Relaxed surfaces of CaAlSiN3 (P21)

Miller indices refer to the conventional cell with roughly a = 5.7 Å, b = 5.0 Å, c = 5.6 Å, beta = 119.9°. A slab's termination, or an adsorbate's site, needn't be the most stable one. Unless it was free, the lattice is the bulk crystal's, which may come from another functional.

A (001) slab (6 Al, 6 Ca, 18 N and 6 Si atoms), relaxed in r2SCAN:
36
Lattice="5.0346 0 0 0 5.6859 0 0 0 28.2582" pbc="T T F"
Ca 5.02 3.868 7.465
N 4.396 1.6 7.573
Si 2.831 1.946 7.983
N 2.297 3.525 7.952
N 1.967 0.794 8.852
Al 0.124 0.983 9.153
Al 2.635 4.794 9.269
N 4.489 4.922 9.569
N 4.967 2.178 10.607
Si 0.094 3.892 10.819
N 1.819 4.342 10.946
Ca 2.44 1.991 10.965
N 4.323 4.276 12.351
Si 2.607 4.658 12.479
Ca 4.985 0.866 12.679
N 2.439 0.618 12.972
N 1.92 3.554 13.632
Al 0.101 3.793 13.999
Al 2.618 1.958 14.259
N 4.438 2.197 14.627
N 4.956 5.132 15.287
Ca 2.468 4.884 15.579
Si 0.089 1.092 15.779
N 1.806 1.475 15.907
N 4.336 1.409 17.312
Ca 4.957 3.759 17.294
Si 2.611 1.858 17.439
N 2.45 3.573 17.651
N 1.972 0.829 18.689
Al 0.117 0.957 18.989
Al 2.642 4.768 19.105
N 4.484 4.956 19.406
N 4.814 2.225 20.306
Si 0.313 3.805 20.275
N 1.878 4.15 20.685
Ca 2.502 1.882 20.793

A (100) slab (6 Al, 6 Ca, 18 N and 6 Si atoms), relaxed in r2SCAN:
36
Lattice="5.0346 0 0 0 5.6625 0 0 0 28.0898" pbc="T T F"
Ca 5.017 1.745 7.404
N 4.518 4.067 7.551
Al 2.784 3.728 7.835
N 2.327 1.999 7.923
N 1.847 4.979 8.786
Si 0.101 4.678 9.033
Si 2.617 0.854 9.173
N 4.364 0.596 9.404
N 4.957 3.622 10.411
N 1.952 1.338 10.71
Al 0.114 1.774 10.699
Ca 2.444 3.713 10.822
Al 2.634 0.983 12.394
N 4.456 1.386 12.395
Ca 4.991 4.727 12.612
N 2.458 4.877 12.963
N 1.805 2.194 13.616
Si 0.092 1.852 13.917
Si 2.61 3.652 14.173
N 4.323 3.31 14.474
N 4.976 0.627 15.127
Ca 2.474 0.777 15.478
N 1.938 4.118 15.694
Al 0.117 4.521 15.696
Ca 4.962 1.791 17.268
Al 2.631 3.73 17.391
N 4.47 4.166 17.38
N 2.439 1.882 17.678
N 1.847 4.908 18.686
Si 0.1 4.65 18.916
Si 2.618 0.826 19.057
N 4.364 0.525 19.304
N 4.844 3.505 20.167
Al 0.267 1.776 20.254
N 2.001 1.437 20.539
Ca 2.5 3.759 20.686

A (101) slab (8 Al, 8 Ca, 24 N and 8 Si atoms), relaxed in r2SCAN:
48
Lattice="5.0346 0 0 0 9.8442 0 0 0 24.9813" pbc="T T F"
N 1.967 2.932 7.527
N 1.781 7.077 7.608
Ca 0.026 0.019 7.833
Al 0.327 3.266 8.034
Si 0.302 6.619 8.159
Ca 2.616 4.948 8.396
N 4.971 5.02 8.401
N 2.386 9.786 8.421
Al 2.601 1.733 8.731
Si 2.554 8.147 8.736
N 4.304 7.774 8.823
N 4.446 2.022 9.001
N 1.892 7.72 10.301
N 1.785 2.105 10.473
Si 0.084 1.679 10.586
Al 0.095 8.142 10.583
Ca 5.002 4.834 10.889
N 4.944 0.047 11.091
N 2.443 4.797 11.159
Ca 2.465 9.833 11.361
Si 2.587 3.141 11.614
Al 2.605 6.598 11.573
N 4.301 2.718 11.739
N 4.423 6.952 11.797
N 1.906 2.812 13.185
N 1.784 7.045 13.242
Al 0.088 3.165 13.408
Si 0.07 6.622 13.367
Ca 4.982 9.775 13.621
N 4.96 4.966 13.822
N 2.427 9.716 13.891
Ca 2.485 4.929 14.092
Al 2.613 1.621 14.398
Si 2.601 8.084 14.395
N 4.302 7.658 14.508
N 4.409 2.043 14.68
N 1.928 7.741 15.98
Si 0.037 1.616 16.245
N 1.786 1.989 16.158
Al 0.084 8.03 16.25
N 2.453 4.743 16.58
Ca 0.099 4.815 16.585
N 4.904 9.822 16.561
Si 2.819 3.144 16.822
Al 2.844 6.497 16.947
Ca 2.544 9.744 17.149
N 4.298 2.687 17.373
N 4.484 6.831 17.454

A (100) slab (10 Al, 10 Ca, 30 N and 10 Si atoms), relaxed in r2SCAN with the first 24 atoms held:
60
Lattice="5.0346 0 0 0 5.6625 0 0 0 37.9056" pbc="T T F"
Si 2.623 3.647 14.126
N 4.346 3.354 14.427
N 4.967 0.686 15.223
Ca 2.482 0.815 15.565
N 1.952 4.138 15.644
Al 0.123 4.545 15.672
Al 2.64 3.751 17.326
Ca 4.999 1.818 17.433
N 4.47 4.158 17.354
N 2.45 1.947 17.775
N 1.828 4.942 18.571
Si 0.106 4.649 18.872
Si 2.623 0.776 19.034
N 4.346 0.483 19.335
N 4.967 3.478 20.131
Ca 2.482 3.606 20.472
N 1.952 1.267 20.552
Al 0.123 1.674 20.58
Al 2.64 0.88 22.234
N 4.47 1.287 22.261
Ca 4.999 4.61 22.341
N 2.45 4.738 22.682
N 1.828 2.071 23.479
Si 0.106 1.778 23.78
Ca 5.027 1.748 7.431
N 4.524 4.077 7.526
Al 2.79 3.736 7.813
N 2.346 2.007 7.943
N 1.848 4.982 8.767
Si 0.107 4.667 9.016
Si 2.624 0.847 9.182
N 4.368 0.573 9.421
N 4.967 3.588 10.376
N 1.961 1.323 10.718
Al 0.122 1.751 10.714
Ca 2.455 3.687 10.774
Al 2.644 0.962 12.406
N 4.471 1.367 12.421
Ca 5.001 4.706 12.545
N 2.451 4.84 12.896
N 1.826 2.16 13.641
Si 0.102 1.857 13.949
Si 2.62 3.568 23.957
N 4.344 3.265 24.264
N 4.969 0.585 25.009
Ca 2.484 0.719 25.361
N 1.954 4.057 25.485
Al 0.126 4.462 25.5
Ca 4.972 1.738 27.132
Al 2.64 3.674 27.192
N 4.478 4.102 27.188
N 2.45 1.837 27.529
N 1.851 4.852 28.484
Si 0.107 4.578 28.724
Si 2.624 0.758 28.889
N 4.365 0.443 29.139
N 4.863 3.418 29.962
Al 0.273 1.689 30.093
N 2.006 1.347 30.379
Ca 2.51 3.677 30.474

A (001) slab (10 Al, 10 Ca, 30 N and 10 Si atoms), relaxed in r2SCAN with the first 24 atoms held:
60
Lattice="5.0346 0 0 0 5.6859 0 0 0 38.0337" pbc="T T F"
Al 2.64 1.961 14.204
N 4.47 2.143 14.569
N 4.967 5.088 15.385
Ca 2.482 4.858 15.668
Si 0.106 1.08 15.76
N 1.828 1.488 15.86
N 4.346 1.436 17.285
Si 2.623 1.844 17.386
Ca 4.999 3.752 17.478
N 2.45 3.522 17.761
N 1.952 0.781 18.577
Al 0.123 0.963 18.942
Al 2.64 4.82 19.092
N 4.47 5.002 19.457
N 4.967 2.261 20.273
Ca 2.482 2.031 20.556
Si 0.106 3.939 20.647
N 1.828 4.347 20.748
N 4.346 4.295 22.173
Si 2.623 4.703 22.274
Ca 4.999 0.925 22.366
N 2.45 0.695 22.649
N 1.952 3.64 23.464
Al 0.123 3.822 23.83
Ca 0 3.865 7.478
N 4.409 1.591 7.553
Si 2.845 1.935 7.966
N 2.317 3.516 7.962
N 1.977 0.784 8.831
Al 0.138 0.985 9.137
Al 2.648 4.793 9.273
N 4.501 4.936 9.583
N 4.981 2.193 10.578
Si 0.11 3.9 10.827
Ca 2.46 2.003 10.92
N 1.836 4.338 10.95
N 4.345 4.273 12.368
Si 2.625 4.67 12.484
Ca 5.006 0.87 12.616
N 2.448 0.644 12.911
N 1.948 3.591 13.661
Al 0.119 3.788 14.036
Al 2.636 1.995 23.997
N 4.465 2.191 24.372
N 4.965 5.139 25.122
Ca 2.488 4.913 25.418
Si 0.108 1.113 25.55
N 1.827 1.509 25.665
N 4.353 1.445 27.084
Ca 4.977 3.779 27.114
Si 2.628 1.883 27.206
N 2.464 3.59 27.456
N 1.983 0.847 28.451
Al 0.131 0.99 28.76
Al 2.655 4.797 28.896
N 4.494 4.999 29.203
N 4.834 2.266 30.072
Si 0.328 3.847 30.068
N 1.891 4.192 30.481
Ca 2.517 1.918 30.556
